Relaxed point defects in NbCTa (P-3m1)

Each is one defect in a periodic cell, named by the atoms that it adds and removes. Nearby atoms may have rearranged, and its site needn't be the most stable one. Unless it was free, the lattice is the bulk crystal's, which may come from another functional.

One C vacancy (C17Nb18Ta18), relaxed in r2SCAN:
53
Lattice="-9.3661 0 0 4.683 -8.1112 0 0 0 9.927" pbc="T T T"
Nb -4.683 -6.271 1.205
Nb -1.575 -6.317 1.247
Nb 1.575 -6.317 1.247
Nb 0 -3.589 1.247
Nb -7.772 -0.92 1.205
Nb -1.594 -0.92 1.205
Nb -6.244 -3.605 1.256
Nb -3.122 -3.605 1.256
Nb -4.683 -0.902 1.256
C -3.127 -5.415 2.505
C 0 -5.407 2.497
C 3.127 -5.415 2.505
C -4.683 -2.704 2.517
C -1.557 -2.696 2.505
C 1.557 -2.696 2.505
C -6.253 0 2.505
C -3.113 0 2.505
Ta 0 -7.209 3.736
Ta -4.683 -4.522 3.741
Ta -1.56 -4.507 3.736
Ta 1.56 -4.507 3.736
Ta -6.258 -1.795 3.741
Ta -3.108 -1.795 3.741
Ta -3.099 -7.197 3.764
Ta 3.099 -7.197 3.764
Ta 0 -1.829 3.764
Ta -4.683 -6.311 6.184
Ta -1.559 -6.308 6.176
Ta 1.559 -6.308 6.176
Ta -6.244 -3.605 6.185
Ta -3.122 -3.605 6.185
Ta 0 -3.607 6.176
Ta -7.807 -0.9 6.184
Ta -4.683 -0.901 6.185
Ta -1.559 -0.9 6.184
C -3.123 -5.409 7.422
C 0 -5.407 7.434
C 3.123 -5.409 7.422
C -4.683 -2.704 7.42
C -1.56 -2.702 7.422
C 1.56 -2.702 7.422
C -6.246 0 7.422
C -3.12 0 7.422
C 0 0 7.415
Nb -3.126 -7.212 8.68
Nb 0 -7.213 8.689
Nb 3.126 -7.212 8.68
Nb -4.683 -4.504 8.699
Nb -1.564 -4.505 8.689
Nb 1.564 -4.505 8.689
Nb -6.242 -1.804 8.699
Nb -3.124 -1.804 8.699
Nb 0 -1.798 8.68
